Relaxed surfaces of Pt2CoNi3 (P-3m1)

Miller indices refer to the conventional cell with roughly a = 5.2 Å, c = 6.2 Å. A slab's termination, or an adsorbate's site, needn't be the most stable one. Unless it was free, the lattice is the bulk crystal's, which may come from another functional.

A (0001) slab (4 Co, 12 Ni and 8 Pt atoms, net moment 19.4 μB), relaxed in r2SCAN with the first 12 atoms held:
24
Lattice="5.2915 0 0 -2.6458 4.5826 0 0 0 24.5099" pbc="T T F"
Ni 1.302 0.752 5.887
Ni 3.989 0.752 5.887
Co 0 3.055 5.927
Ni 2.646 3.079 5.887
Co 2.646 1.528 7.735
Ni 0 1.524 7.765
Ni -1.326 3.821 7.765
Ni 1.326 3.821 7.765
Pt 0 0 9.922
Pt 2.646 0 9.922
Pt -1.323 2.291 9.922
Pt 1.323 2.291 9.922
Ni 1.333 0.769 12.089
Ni 3.959 0.769 12.089
Ni 2.646 3.044 12.089
Co 0 3.055 12.101
Ni 0 1.538 13.979
Co 2.646 1.528 14.003
Ni -1.314 3.813 13.979
Ni 1.314 3.813 13.979
Pt 0 0 16.108
Pt -1.321 2.292 16.107
Pt 1.321 2.292 16.107
Pt 0 4.58 16.107

A (0001) slab with O added as an adsorbate (12 Co, 36 Ni, 1 O and 24 Pt atoms, net moment 60.6 μB), relaxed in r2SCAN with the first 36 atoms held:
73
Lattice="0 9.1652 0 -7.9373 4.5826 0 0 0 24.5099" pbc="T T F"
Pt 0 0 5.901
Pt -3.97 2.292 5.904
Pt -1.321 2.292 5.904
Pt -5.292 4.581 5.904
Pt -2.646 4.583 5.901
Pt 0 4.581 5.904
Pt -6.616 6.875 5.904
Pt -3.967 6.875 5.904
Pt -1.325 6.875 5.904
Pt -5.292 9.165 5.901
Pt -2.646 9.163 5.904
Pt -6.613 11.457 5.904
Co -2.646 1.528 8.009
Ni 0 1.538 8.031
Ni -6.605 3.814 8.031
Ni -3.978 3.814 8.031
Ni -1.314 3.814 8.031
Co -5.292 6.11 8.009
Ni -2.646 6.121 8.031
Co 0 6.11 8.009
Ni -6.624 8.396 8.031
Ni -3.959 8.396 8.031
Ni -1.332 8.396 8.031
Ni -5.292 10.703 8.031
Ni -1.328 0.767 9.922
Ni -2.646 3.049 9.922
Co -5.292 3.055 9.909
Co 0 3.055 9.909
Ni -6.609 5.35 9.922
Ni -3.974 5.35 9.922
Ni -1.317 5.35 9.922
Ni -5.292 7.631 9.922
Co -2.646 7.638 9.909
Ni 0 7.631 9.922
Ni -6.62 9.932 9.922
Ni -3.963 9.932 9.922
Pt 0 0 12.104
Pt -3.968 2.291 12.088
Pt -1.323 2.292 12.081
Pt -5.29 4.582 12.087
Pt -2.646 4.586 12.105
Pt 0 4.584 12.088
Pt -6.614 6.875 12.087
Pt -3.968 6.874 12.104
Pt -1.325 6.874 12.091
Pt -5.289 9.163 12.105
Pt -2.646 9.163 12.091
Pt -6.614 11.456 12.081
Ni -0.008 1.527 14.243
Ni -1.321 3.82 14.234
Ni -5.29 10.694 14.234
Ni -6.619 12.977 14.243
Co -2.638 1.525 14.261
Ni -3.956 3.829 14.26
Co -5.31 6.099 14.291
Ni -2.637 6.103 14.275
Ni -6.6 8.407 14.26
Ni -3.97 8.413 14.275
Ni -1.348 8.387 14.265
Co -7.936 10.701 14.261
Ni -1.306 0.76 16.115
Co -5.287 3.063 16.076
Ni -2.61 3.06 16.115
Ni -6.707 5.293 16.122
Ni -1.246 5.295 16.121
Co -7.928 7.638 16.076
Ni -6.592 9.957 16.115
Ni -3.975 10.021 16.121
Ni -7.932 12.237 16.115
Ni -3.944 5.245 16.216
Ni -5.367 7.71 16.216
Co -2.585 7.673 16.196
O -3.975 6.87 17.115

A (0001) slab with O added as an adsorbate (12 Co, 36 Ni, 1 O and 24 Pt atoms, net moment 60.9 μB), relaxed in r2SCAN with the first 36 atoms held:
73
Lattice="0 9.1652 0 -7.9373 4.5826 0 0 0 24.5099" pbc="T T F"
Pt 0 0 5.901
Pt -3.97 2.292 5.904
Pt -1.321 2.292 5.904
Pt -5.292 4.581 5.904
Pt -2.646 4.583 5.901
Pt 0 4.581 5.904
Pt -6.616 6.875 5.904
Pt -3.967 6.875 5.904
Pt -1.325 6.875 5.904
Pt -5.292 9.165 5.901
Pt -2.646 9.163 5.904
Pt -6.613 11.457 5.904
Co -2.646 1.528 8.009
Ni 0 1.538 8.031
Ni -6.605 3.814 8.031
Ni -3.978 3.814 8.031
Ni -1.314 3.814 8.031
Co -5.292 6.11 8.009
Ni -2.646 6.121 8.031
Co 0 6.11 8.009
Ni -6.624 8.396 8.031
Ni -3.959 8.396 8.031
Ni -1.332 8.396 8.031
Ni -5.292 10.703 8.031
Ni -1.328 0.767 9.922
Ni -2.646 3.049 9.922
Co -5.292 3.055 9.909
Co 0 3.055 9.909
Ni -6.609 5.35 9.922
Ni -3.974 5.35 9.922
Ni -1.317 5.35 9.922
Ni -5.292 7.631 9.922
Co -2.646 7.638 9.909
Ni 0 7.631 9.922
Ni -6.62 9.932 9.922
Ni -3.963 9.932 9.922
Pt -0.001 0.01 12.112
Pt -3.969 2.302 12.084
Pt -1.323 2.302 12.084
Pt -5.29 4.595 12.091
Pt -2.646 4.593 12.112
Pt -0.002 4.595 12.091
Pt -6.616 6.885 12.088
Pt -3.97 6.884 12.09
Pt -1.322 6.884 12.09
Pt -5.291 9.175 12.112
Pt -2.646 9.171 12.087
Pt -6.613 11.467 12.088
Ni -0.012 1.537 14.248
Ni -6.599 3.839 14.242
Ni -6.63 8.422 14.242
Ni -5.28 10.703 14.248
Co -2.646 10.686 14.25
Ni -3.969 3.821 14.259
Ni -1.323 3.821 14.259
Co -5.3 6.131 14.279
Ni -2.646 6.11 14.254
Ni -3.961 8.393 14.269
Ni -1.331 8.393 14.269
Co -7.929 10.714 14.279
Ni -1.318 0.762 16.119
Ni -2.646 2.978 16.112
Ni -6.66 5.357 16.122
Co -7.927 7.64 16.089
Ni -5.364 7.714 16.125
Ni -6.569 9.939 16.122
Ni -3.973 9.927 16.119
Co -5.302 12.223 16.089
Ni -7.865 12.297 16.125
Ni -4.099 5.285 16.213
Ni -1.193 5.285 16.213
Co -2.646 7.731 16.174
O -2.646 6.09 17.043
